Relaxed structures: Fm-3m NaCl(100) on Fd-3m MgIn2S4(100)

4 cells of NaCl(100) on 1 of MgIn2S4(100), with [01-1] along [011]; the film is strained by −3.0% and −3.0% in the plane and +1.4% along its normal. The learned potential PET-MAD placed the film on the substrate, for up to three pairs of terminations. DFT then relaxed up to 6 Å on each side of the interface, with the rest of the substrate held and the rest of the film rigid, and the same atoms of each slab alone.

The interface (28 Cl, 14 In, 7 Mg, 28 Na and 28 S atoms), relaxed in r2SCAN+rVV10:
105
Lattice="7.6116 0 0 0 7.6116 0 0 0 53.76" pbc="T T F"
S 5.643 0.516 7.247
S 2.024 3.241 7.695
In 3.841 1.773 8.019
Mg 6.57 0.063 9.385
In 1.961 3.844 10.136
S 3.935 5.583 10.137
S 7.596 5.63 10.392
S 7.507 2.088 10.499
S 3.897 1.944 10.554
In 5.653 3.881 10.751
Mg 3.842 7.392 11.793
S 1.859 3.844 12.881
In 0.074 1.936 13.083
In 0.106 5.737 13.076
S 1.84 0.024 13.163
S 5.902 3.853 13.227
S 5.882 7.595 13.158
Mg 3.806 3.806 14.434
S 0 1.8 15.707
S 0 5.811 15.707
In 1.903 0 15.779
In 5.709 0 15.779
S 3.806 1.8 15.852
S 3.806 5.811 15.852
Mg 0 3.806 17.125
S 2.006 0 18.398
S 5.606 0 18.398
In 3.806 1.903 18.47
S 2.006 3.806 18.543
S 5.606 3.806 18.543
In 3.806 5.709 18.47
Mg 0 0 19.816
S 7.585 2.086 21.03
S 3.818 2.055 21.105
S 3.794 5.628 21.08
In 1.88 3.872 21.175
In 5.696 3.89 21.185
S 7.589 5.672 21.352
Mg 3.962 0 22.461
In 7.573 1.86 23.518
S 1.876 0.126 23.818
S 1.738 3.746 23.755
S 5.809 3.794 23.836
S 5.818 0.151 24.054
In 7.576 5.817 24.063
Mg 3.764 2.652 24.678
In 1.987 0.02 26.497
S 0.441 5.854 26.529
S 3.46 1.791 26.843
Cl 1.808 7.518 29.385
Cl 5.614 3.729 29.517
Na 7.481 5.603 29.47
Na 3.733 1.859 29.616
Cl 5.611 7.525 29.597
Na 7.486 1.851 29.668
Cl 1.79 3.738 29.658
Na 3.735 5.589 29.691
Cl 3.706 1.821 32.401
Cl 7.522 1.818 32.415
Na 1.801 3.736 32.409
Na 5.622 3.735 32.366
Cl 3.707 5.64 32.425
Cl 7.522 5.645 32.378
Na 1.806 7.532 32.423
Na 5.618 7.532 32.387
Na 3.712 1.829 35.221
Na 7.518 1.829 35.221
Cl 1.809 3.731 35.221
Cl 5.615 3.731 35.221
Na 3.712 5.634 35.221
Na 7.518 5.634 35.221
Cl 1.809 7.537 35.221
Cl 5.615 7.537 35.221
Cl 3.712 1.829 38.035
Cl 7.518 1.829 38.035
Na 1.809 3.731 38.035
Na 5.615 3.731 38.035
Cl 3.712 5.634 38.035
Cl 7.518 5.634 38.035
Na 1.809 7.537 38.035
Na 5.615 7.537 38.035
Na 3.712 1.829 40.849
Na 7.518 1.829 40.849
Cl 1.809 3.731 40.849
Cl 5.615 3.731 40.849
Na 3.712 5.634 40.849
Na 7.518 5.634 40.849
Cl 1.809 7.537 40.849
Cl 5.615 7.537 40.849
Cl 3.717 1.83 43.649
Cl 7.523 1.83 43.649
Cl 3.717 5.636 43.649
Cl 7.523 5.636 43.649
Na 1.818 3.736 43.681
Na 5.624 3.736 43.681
Na 1.818 7.542 43.681
Na 5.624 7.542 43.681
Na 3.715 1.828 46.417
Na 7.521 1.828 46.417
Na 3.715 5.634 46.417
Na 7.521 5.634 46.417
Cl 1.813 3.73 46.535
Cl 5.618 3.73 46.535
Cl 1.813 7.536 46.535
Cl 5.618 7.536 46.535

The strained slab of Fm-3m NaCl(100) alone (28 Cl and 28 Na atoms), relaxed in r2SCAN+rVV10:
56
Lattice="7.6116 0 0 0 7.6116 0 0 0 30.24" pbc="T T F"
Cl 1.814 3.733 6.623
Cl 5.621 3.734 6.628
Cl 1.816 7.539 6.635
Cl 5.621 7.539 6.627
Na 3.717 1.831 6.741
Na 7.525 5.638 6.742
Na 7.524 1.83 6.754
Na 3.717 5.637 6.755
Cl 3.716 1.831 9.504
Cl 7.522 1.831 9.507
Na 1.812 3.735 9.462
Na 5.618 3.734 9.464
Cl 3.717 5.637 9.507
Cl 7.521 5.636 9.502
Na 1.813 7.54 9.466
Na 5.619 7.54 9.463
Na 3.715 1.833 12.303
Na 7.521 1.833 12.303
Cl 1.812 3.736 12.303
Cl 5.618 3.736 12.303
Na 3.715 5.639 12.303
Na 7.521 5.639 12.303
Cl 1.812 7.542 12.303
Cl 5.618 7.542 12.303
Cl 3.715 1.833 15.117
Cl 7.521 1.833 15.117
Na 1.812 3.736 15.117
Na 5.618 3.736 15.117
Cl 3.715 5.639 15.117
Cl 7.521 5.639 15.117
Na 1.812 7.542 15.117
Na 5.618 7.542 15.117
Na 3.715 1.833 17.931
Na 7.521 1.833 17.931
Cl 1.812 3.736 17.931
Cl 5.618 3.736 17.931
Na 3.715 5.639 17.931
Na 7.521 5.639 17.931
Cl 1.812 7.542 17.931
Cl 5.618 7.542 17.931
Cl 3.72 1.834 20.731
Cl 7.526 1.834 20.731
Cl 3.72 5.64 20.731
Cl 7.526 5.64 20.731
Na 1.821 3.74 20.763
Na 5.627 3.74 20.763
Na 1.821 7.546 20.763
Na 5.627 7.546 20.763
Na 3.718 1.833 23.499
Na 7.524 1.833 23.499
Na 3.718 5.639 23.499
Na 7.524 5.639 23.499
Cl 1.816 3.735 23.617
Cl 5.621 3.735 23.617
Cl 1.816 7.541 23.617
Cl 5.621 7.541 23.617
